Relaxed surfaces of WMo2AsTe2Sb4 (I4/mmm)

Miller indices refer to the conventional cell with roughly a = 9.5 Å, c = 9.4 Å. A slab's termination, or an adsorbate's site, needn't be the most stable one. Unless it was free, the lattice is the bulk crystal's, which may come from another functional.

A (100) slab (6 As, 12 Mo, 24 Sb, 12 Te and 6 W atoms), relaxed in r2SCAN+rVV10:
60
Lattice="9.4219 0 0 0 9.5473 0 0 0 29.0071" pbc="T T F"
Te 0.257 4.777 7.35
Sb 1.439 1.496 8.018
Sb 1.436 8.059 8.017
Sb 7.83 1.595 8.074
Sb 7.831 7.958 8.073
Mo 4.614 4.778 9.056
Te 4.663 2.157 9.249
Te 4.662 7.401 9.235
As 2.05 4.777 9.251
W 3.182 0.004 9.733
W 6.167 0.003 9.747
Mo 9.355 3.31 9.736
As 7.133 4.777 9.672
Mo 9.355 6.243 9.736
Sb 7.887 1.544 11.247
Sb 1.525 1.591 11.238
Sb 1.526 7.961 11.237
Sb 7.886 8.007 11.246
Mo 4.921 4.774 11.284
Te 4.683 0.002 12.089
Te 9.42 4.776 12.073
Sb 3.209 3.218 12.901
Sb 3.209 6.332 12.9
Mo 0.024 0.001 13.02
Sb 6.309 3.109 12.965
Sb 6.308 6.44 12.963
As 2.348 0.001 14.489
As 7.082 0.002 14.482
Mo 4.715 1.442 14.486
Te 0.004 2.359 14.485
W 1.472 4.775 14.486
W 7.958 4.775 14.485
Te 0.004 7.191 14.485
Mo 4.715 8.108 14.485
Mo 9.406 0.002 15.951
Sb 3.122 3.11 16.008
Sb 3.121 6.441 16.006
Sb 6.221 3.218 16.071
Sb 6.221 6.332 16.07
Te 4.747 0.001 16.882
Te 0.01 4.774 16.898
Sb 1.544 1.543 17.725
Sb 7.904 1.589 17.734
Mo 4.509 4.777 17.687
Sb 1.542 8.006 17.724
Sb 7.905 7.96 17.733
W 3.263 0 19.224
W 6.248 -0.001 19.238
Mo 0.075 3.308 19.235
Mo 0.074 6.24 19.235
As 2.297 4.774 19.299
Te 4.768 2.149 19.736
As 7.379 4.773 19.72
Te 4.767 7.393 19.722
Mo 4.816 4.772 19.915
Sb 1.599 1.592 20.897
Sb 1.6 7.955 20.897
Sb 7.994 1.492 20.954
Sb 7.991 8.055 20.953
Te 9.173 4.773 21.621

A (100) slab (6 As, 12 Mo, 24 Sb, 12 Te and 6 W atoms), relaxed in r2SCAN+rVV10 with the first 20 atoms held:
60
Lattice="9.4219 0 0 0 9.5473 0 0 0 28.2613" pbc="T T F"
Te 4.711 0 12.144
Te 0 4.774 12.198
Sb 1.538 1.56 12.997
Sb 7.884 1.56 12.997
Sb 1.538 7.987 12.997
Sb 7.884 7.987 12.997
Mo 4.711 4.774 13.094
W 3.25 0 14.557
W 6.172 0 14.557
Te 4.711 2.414 14.557
Mo 0 3.31 14.557
As 2.355 4.774 14.557
As 7.066 4.774 14.557
Mo 0 6.237 14.557
Te 4.711 7.134 14.557
Mo 4.711 4.774 16.021
Sb 1.538 1.56 16.118
Sb 7.884 1.56 16.118
Sb 1.538 7.987 16.118
Sb 7.884 7.987 16.118
Te 4.711 0 7.441
Te 0 4.774 7.391
Sb 3.206 3.244 8.113
Sb 6.216 3.244 8.113
Sb 3.206 6.304 8.113
Sb 6.216 6.304 8.113
Mo 0 0 8.919
As 2.522 0 9.417
As 6.9 0 9.417
Te 0 2.511 9.581
Te 0 7.037 9.581
Mo 4.711 1.459 9.821
W 1.481 4.774 9.833
W 7.94 4.774 9.833
Mo 4.711 8.089 9.821
Mo 0 0 11.241
Sb 3.178 3.208 11.319
Sb 6.244 3.208 11.319
Sb 3.178 6.34 11.319
Sb 6.244 6.34 11.319
Te 0 4.774 16.928
Te 4.711 0 16.975
Mo 0 0 17.821
Sb 3.174 3.206 17.776
Sb 6.248 3.206 17.776
Sb 3.174 6.342 17.776
Sb 6.248 6.342 17.776
Mo 4.711 1.442 19.296
W 1.487 4.774 19.282
W 7.935 4.774 19.282
Mo 4.711 8.105 19.296
Te 0 2.601 19.723
Te 0 6.946 19.723
As 2.604 0 19.754
As 6.818 0 19.754
Mo 0 0 20.086
Sb 3.188 3.202 20.946
Sb 6.233 3.202 20.946
Sb 3.188 6.345 20.946
Sb 6.233 6.345 20.946

A (101) slab (4 As, 8 Mo, 16 Sb, 8 Te and 4 W atoms), relaxed in r2SCAN+rVV10 with the first 16 atoms held:
40
Lattice="8.2322 0 0 -2.6959 7.7782 0 0 0 27.6386" pbc="T T F"
Mo 0.776 1.244 11.886
Sb 3.576 1.399 11.884
Sb 0.006 3.94 11.887
Sb 5.385 3.941 11.884
Sb 1.816 6.482 11.887
Mo 4.615 6.637 11.886
Te 6.791 1.025 13.543
As -1.42 6.87 13.562
Sb 1.766 2.687 14.076
Sb 3.576 5.229 14.076
W 4.556 2.617 14.199
Mo 0.776 5.307 14.211
Te 3.992 0.055 15.239
Te 6.791 3.988 15.239
W 6.228 1.427 16.279
Mo -0.921 6.515 16.267
Sb 0.857 1.217 7.212
Sb 4.667 6.57 7.212
W -0.901 6.501 7.815
Mo 6.448 1.27 7.978
Te 4.102 0.017 8.299
Te 6.863 3.896 8.299
Sb 1.843 2.673 9.535
Sb 3.614 5.161 9.535
Mo 4.752 2.477 9.631
W 0.742 5.331 9.594
Te -1.414 6.866 10.341
As 6.868 0.971 10.366
Sb 0.773 1.331 16.366
Sb 4.532 6.612 16.366
Te 3.983 3.024 16.901
As 1.297 4.936 16.877
Mo 1.722 2.842 18.45
Mo 3.415 5.22 18.45
Sb 5.462 0.118 18.683
Sb 2.436 0.186 18.681
Sb 7.214 2.579 18.683
Sb 6.158 5.416 18.681
As 3.608 3.291 20.119
Te 1.51 4.785 20.403

A (211) slab (6 As, 12 Mo, 24 Sb, 12 Te and 6 W atoms), relaxed in r2SCAN+rVV10:
60
Lattice="8.2322 0 0 -0.1445 13.4128 0 0 0 26.4088" pbc="T T F"
Te 2.011 3.761 7.226
Sb 3.124 13.407 7.461
Te 3.935 8.566 8.214
Sb 6.39 2.054 8.523
As 4.135 4.855 8.452
Sb 6.267 11.512 8.547
Mo 6.04 6.718 8.646
Sb 0.664 6.81 8.665
Mo 3.679 2.309 8.862
W 3.588 11.185 8.898
Sb 7.315 4.508 9.829
Sb 7.258 9.048 9.779
Mo 1.927 4.415 9.907
W 1.862 9.129 9.929
Sb 4.668 0.069 10.099
Mo 7.428 0.076 10.11
Te 1.266 11.822 10.224
As 1.409 1.749 10.286
Sb 2.649 6.783 11.201
Te 4.119 3.412 11.297
Sb 5.501 6.805 11.251
Te 4.085 10.147 11.35
Te 6.933 1.754 12.241
As 6.805 11.836 12.246
Mo 0.914 0.087 12.468
W 6.369 4.486 12.545
Sb 0.923 4.607 12.492
Sb 0.889 9.014 12.505
Mo 6.325 9.149 12.538
Sb 3.681 0.085 12.737
Sb 7.392 6.831 13.672
Sb 1.917 2.308 13.917
W 4.703 2.43 13.863
Mo 1.926 6.828 13.941
Mo 4.603 11.179 13.871
Sb 1.807 11.313 13.904
Te 4.14 5.162 14.168
As 4.123 8.492 14.163
Te 6.954 3.503 15.112
Te 6.843 10.18 15.059
Sb 0.191 0.132 15.208
Sb 5.572 0.11 15.158
As 1.431 5.167 16.123
Te 1.43 8.506 16.185
Mo 3.644 6.839 16.299
Sb 6.405 6.846 16.31
Mo 0.913 2.5 16.502
W 0.834 11.199 16.48
Sb 3.758 2.408 16.579
Sb 3.67 11.28 16.63
Mo 7.394 4.606 17.547
W 7.34 9.142 17.51
Sb 2.176 0.105 17.743
Mo 5.033 0.197 17.763
Sb 4.683 4.861 17.886
Sb 4.662 8.816 17.862
As 6.938 2.06 17.957
Te 6.993 11.761 18.195
Sb 7.804 6.921 18.948
Te 0.829 3.155 19.183

A (112) slab (6 As, 12 Mo, 24 Sb, 12 Te and 6 W atoms), relaxed in r2SCAN+rVV10:
60
Lattice="8.2322 0 0 0 13.502 0 0 0 26.3299" pbc="T T F"
Sb 3.288 0.068 7.477
As 1.797 10.052 7.541
Te 4.019 8.597 8.213
Te 3.969 4.936 8.267
Sb 6.312 11.509 8.438
Sb 6.245 1.988 8.506
Sb 0.61 6.736 8.63
W 6.06 6.728 8.636
Mo 3.602 11.241 8.883
Mo 3.574 2.354 8.975
Sb 7.214 4.469 9.795
Sb 7.185 9.023 9.794
Mo 1.85 4.378 9.943
Mo 1.837 9.126 9.918
Sb 4.478 0.03 10.119
W 7.216 13.498 10.077
Te 1.222 1.698 10.201
Te 1.246 11.836 10.253
Sb 2.527 6.763 11.174
Sb 5.355 6.757 11.201
As 3.993 3.356 11.329
As 3.976 10.157 11.276
Te 6.687 1.702 12.234
Te 6.69 11.794 12.233
W 0.68 0.006 12.458
Mo 6.17 4.397 12.503
Sb 0.744 4.528 12.462
Sb 0.727 8.973 12.455
Mo 6.164 9.103 12.513
Sb 3.437 0.001 12.724
Sb 7.202 6.75 13.606
Mo 4.469 2.354 13.827
Mo 4.475 11.15 13.817
Sb 1.662 2.223 13.868
W 1.727 6.745 13.872
Sb 1.68 11.28 13.875
Te 3.952 5.049 14.096
Te 3.949 8.459 14.097
As 6.646 3.395 15.001
As 6.663 10.096 15.053
Sb 5.284 13.496 15.129
Sb 8.112 13.49 15.156
Te 1.185 5.053 16.129
Te 1.161 8.417 16.077
Sb 6.161 6.721 16.211
W 3.423 6.755 16.253
Mo 0.557 2.373 16.387
Mo 0.57 11.127 16.412
Sb 3.425 2.282 16.534
Sb 3.454 11.229 16.536
Mo 7.065 4.397 17.355
Mo 7.037 9.012 17.447
Sb 1.797 0.015 17.7
W 4.579 0.023 17.694
Sb 4.394 4.763 17.823
Sb 4.327 8.744 17.892
Te 6.67 1.815 18.063
Te 6.62 11.656 18.117
As 0.61 10.201 18.789
Sb 7.351 6.683 18.853

A (111) slab (8 As, 16 Mo, 32 Sb, 16 Te and 8 W atoms), relaxed in r2SCAN+rVV10:
80
Lattice="13.4136 0 0 6.6181 11.6672 0 0 0 25.6061" pbc="T T F"
Sb 0.113 0.066 7.476
Sb 13.516 5.584 8.033
Sb 11.526 9.001 8.033
Sb 15.449 8.998 8.044
W 2.489 1.45 8.31
Mo 11.005 1.418 8.341
Mo 6.663 8.872 8.341
Te 5.211 0.954 8.591
Te 10.213 4.035 8.596
Te 3.401 4.061 8.591
Te 8.549 6.892 8.596
As 8.617 0.829 8.892
As 4.973 7.086 8.892
Sb 13.519 2.76 9.008
Sb 9.071 10.397 9.008
Sb 17.855 10.4 9.079
Mo 15.797 6.536 9.304
W 11.262 6.56 9.283
Mo 13.48 10.515 9.304
Sb 6.861 3.996 10.141
Sb 13.531 7.881 10.093
Mo 6.88 1.291 10.88
Sb 2.363 1.376 10.946
Mo 4.518 5.347 10.88
W 9.175 5.344 10.908
Sb 11.401 1.387 10.973
Sb 6.832 9.232 10.973
As 15.246 4.969 11.435
Te 16.878 7.862 11.448
As 11.844 10.809 11.435
Te 15.166 10.801 11.448
Te 11.914 4.97 11.461
Te 10.201 7.911 11.461
Sb 4.687 2.73 11.867
Sb 9.073 2.743 11.905
Mo 13.594 2.834 11.91
Sb 6.862 6.538 11.905
Mo 9.173 10.426 11.91
W 17.909 10.431 11.909
Sb 0.213 0.124 12.671
Sb 13.555 7.895 12.935
Sb 6.906 1.481 13.701
Mo 13.588 5.185 13.696
Sb 4.696 5.277 13.701
Sb 9.081 5.289 13.739
Mo 11.214 9.261 13.696
W 15.891 9.255 13.697
Te 3.567 0.108 14.145
Te 1.854 3.05 14.145
Te 10.304 0.157 14.158
As 11.936 3.05 14.171
Te 5.221 8.885 14.158
As 8.542 8.877 14.171
Sb 15.781 6.632 14.633
Sb 13.555 10.454 14.633
W 4.594 2.675 14.698
Mo 9.251 2.672 14.726
Sb 11.406 6.643 14.66
Mo 6.888 6.728 14.726
Sb 0.237 0.138 15.513
Sb 6.907 4.023 15.465
W 2.506 1.46 16.323
Mo 11.385 1.483 16.302
Mo 6.907 9.171 16.302
Sb 15.945 9.287 16.527
Sb 13.663 5.259 16.598
Sb 11.316 9.289 16.598
As 8.796 0.933 16.714
As 5.151 7.19 16.714
Te 5.22 1.127 17.011
Te 3.556 3.984 17.011
Te 10.367 3.958 17.015
Te 8.558 7.065 17.015
W 11.279 6.569 17.297
Mo 16.177 6.601 17.266
Mo 13.723 10.814 17.266
Sb 13.666 2.435 17.573
Sb 8.86 10.686 17.573
Sb 18.351 10.688 17.562
Sb 13.655 7.953 18.13
